Crystal record: Cd3SbCl3 (Pm-3m)

Cd3SbCl3 was built from Ca3SbBr3 (Pm-3m; itself a constructed crystal) by replacing Ca by Cd, then replacing Br by Cl.

We optimised the atoms and lattice with plane-wave r2SCAN in VASP, keeping the symmetry. For comparison we relaxed it with PBEsol (VASP) and the machine-learned potential PET-OMat-S.

Computing times, on virtual CPUs of a shared Intel Xeon server
Method | k-points | One run
r2SCAN (VASP) | 7×7×7 | 98 s on 1 CPU
PBEsol (VASP) | 7×7×7 | 40 s on 1 CPU
mTASK (VASP) | 7×7×7 | 2.3 min on 1 CPU
SCAN (VASP) | 7×7×7 | 2.8 min on 2 CPUs
sX-LDA (VASP) | 6×6×6 | 14 min on 16 CPUs
HSE06 (VASP) | 6×6×6 | 10 min on 16 CPUs
PET-OMat-S | n/a | under 1 s on 1 CPU
One run is the wall time to compute the 7-atom cell from scratch, at fixed geometry with those k-points, plus any analysis of its bands, orbitals and charges, which differs between methods. sX-LDA (VASP) takes its exact exchange from every second k-point along each axis. HSE06 (VASP) takes its exact exchange from every second k-point along each axis.

A machine-learned potential finds that this structure, once disturbed, distorts and gains at least 37 meV per atom. The density of states is a broadened average over interpolated bands, and can be 20% or more from the value at the Fermi level itself.

The crystal is cubic (Pm-3m). Its primitive cell in JSON:
{"lattice_angstrom": [[5.6795, 0.0, 0.0], [0.0, 5.6795, 0.0], [0.0, 0.0, 5.6795]], "species": ["Cd", "Cd", "Cd", "Cl", "Cl", "Cl", "Sb"], "fractional": [[0.0, 0.5, 0.5], [0.5, 0.0, 0.5], [0.5, 0.5, 0.0], [0.5, 0.0, 0.0], [0.0, 0.5, 0.0], [0.0, 0.0, 0.5], [0.5, 0.5, 0.5]]}

At 0 K, PBEsol finds a vibration that is very soft or unstable.

Property | Method and value
Formation energy (eV/atom) | r2SCAN gives −0.813, PBEsol gives −0.624, PET-OMat-S gives −0.744
Volume per atom (Å³) | r2SCAN gives 26.17, PBEsol gives 25.43, PET-OMat-S gives 27.35
Bulk modulus (GPa) | r2SCAN gives 51, PBEsol gives 52, PET-OMat-S gives 39
Density of states at E_F (states/eV per atom) | r2SCAN gives 0.06, PBEsol gives 0.11

It has no band gap in r2SCAN, and the states at the Fermi level are mainly Cl p, Cd s and Sb p. It has none in sX-LDA either. mTASK in the program VASP disagrees on the band gap, giving 0.35 eV.